Relaxed surfaces of TiAl2Rh3 (Cmme)

Miller indices refer to the conventional cell with roughly a = 5.9 Å, b = 6.4 Å, c = 8.9 Å. A slab's termination, or an adsorbate's site, needn't be the most stable one. Unless it was free, the lattice is the bulk crystal's, which may come from another functional.

A (001) slab (8 Al, 12 Rh and 4 Ti atoms), relaxed in RPBE:
24
Lattice="5.9637 0 0 0 6.4532 0 0 0 23.6885" pbc="T T F"
Al 0 1.613 7.473
Al 2.982 1.613 7.543
Rh 1.485 0.052 8.845
Rh 4.478 0.052 8.845
Rh 1.485 3.175 8.845
Rh 4.478 3.175 8.845
Al 0 4.84 10.235
Ti 0 1.613 10.312
Al 2.982 1.613 10.34
Ti 2.982 4.84 10.252
Rh 1.491 0 11.844
Rh 4.473 0 11.844
Rh 1.491 3.227 11.844
Rh 4.473 3.227 11.844
Al 2.982 4.84 13.349
Ti 2.982 1.613 13.436
Ti 0 4.84 13.377
Al 0 1.613 13.454
Rh 1.485 3.279 14.844
Rh 4.478 3.279 14.844
Rh 1.485 6.401 14.844
Rh 4.478 6.401 14.844
Al 2.982 4.84 16.145
Al 0 4.84 16.216

A (001) slab with CO added as an adsorbate (8 Al, 1 C, 1 O, 12 Rh and 4 Ti atoms), relaxed in RPBE with the first 14 atoms held:
26
Lattice="5.9637 0 0 0 6.4532 0 0 0 23.6885" pbc="T T F"
Al 0 1.613 6.223
Al 2.982 1.613 6.293
Rh 1.485 0.052 7.595
Rh 4.478 0.052 7.595
Rh 1.485 3.175 7.595
Rh 4.478 3.175 7.595
Al 0 4.84 8.985
Ti 2.982 4.84 9.002
Ti 0 1.613 9.062
Al 2.982 1.613 9.09
Rh 1.491 0 10.594
Rh 4.473 0 10.594
Rh 1.491 3.227 10.594
Rh 4.473 3.227 10.594
Ti 0.01 4.836 12.078
Al 2.991 4.827 12.069
Ti 2.966 1.609 12.16
Al 5.955 1.623 12.168
Rh 1.499 6.418 13.528
Rh 1.471 3.281 13.575
Rh 4.496 6.36 13.573
Rh 4.436 3.137 13.838
Al 0.065 4.904 14.923
Al 2.924 4.905 14.86
C 4.27 2.273 15.502
O 4.195 1.863 16.59

A (001) slab with CO added as an adsorbate (8 Al, 1 C, 1 O, 12 Rh and 4 Ti atoms), relaxed in RPBE with the first 14 atoms held:
26
Lattice="5.9637 0 0 0 6.4532 0 0 0 23.6885" pbc="T T F"
Al 0 1.613 6.223
Al 2.982 1.613 6.293
Rh 1.485 0.052 7.595
Rh 4.478 0.052 7.595
Rh 1.485 3.175 7.595
Rh 4.478 3.175 7.595
Al 0 4.84 8.985
Ti 2.982 4.84 9.002
Ti 0 1.613 9.062
Al 2.982 1.613 9.09
Rh 1.491 0 10.594
Rh 4.473 0 10.594
Rh 1.491 3.227 10.594
Rh 4.473 3.227 10.594
Al 0.007 1.613 12.131
Ti 2.948 1.613 12.136
Ti 0.016 4.84 12.087
Al 2.999 4.84 12.081
Rh 1.472 3.274 13.568
Rh 1.473 6.406 13.568
Rh 4.449 0.15 13.74
Rh 4.449 3.076 13.739
Al 2.963 4.84 14.831
Al 0.001 4.84 14.886
C 4.39 1.613 15.229
O 4.378 1.613 16.409
